Relaxed crystal structures

CaCuSi4O10 (P4/ncc), relaxed in r2SCAN+U:
{"group": "P4/ncc", "origin": 2, "cell": {"a": 7.312, "c": 15.147}, "sites": [["Ca", "4b", 0.75, 0.25, 0], ["Cu", "4c", 0.25, 0.25, 0.0817], ["Si", "16g", 0.0022, 0.0734, 0.3531], ["O", "8f", 0.5392, 0.4608, 0.25], ["O", "16g", 0.0027, 0.707, 0.6258], ["O", "16g", 0.0063, 0.1485, 0.0816]]}

YbCu3Mn4O12 (Im-3), relaxed in r2SCAN+U:
{"group": "Im-3", "cell": {"a": 7.25}, "sites": [["Yb", "2a", 0, 0, 0], ["Cu", "6b", 0, 0.5, 0.5], ["Mn", "8c", 0.25, 0.25, 0.25], ["O", "24g", 0, 0.1784, 0.2978]]}
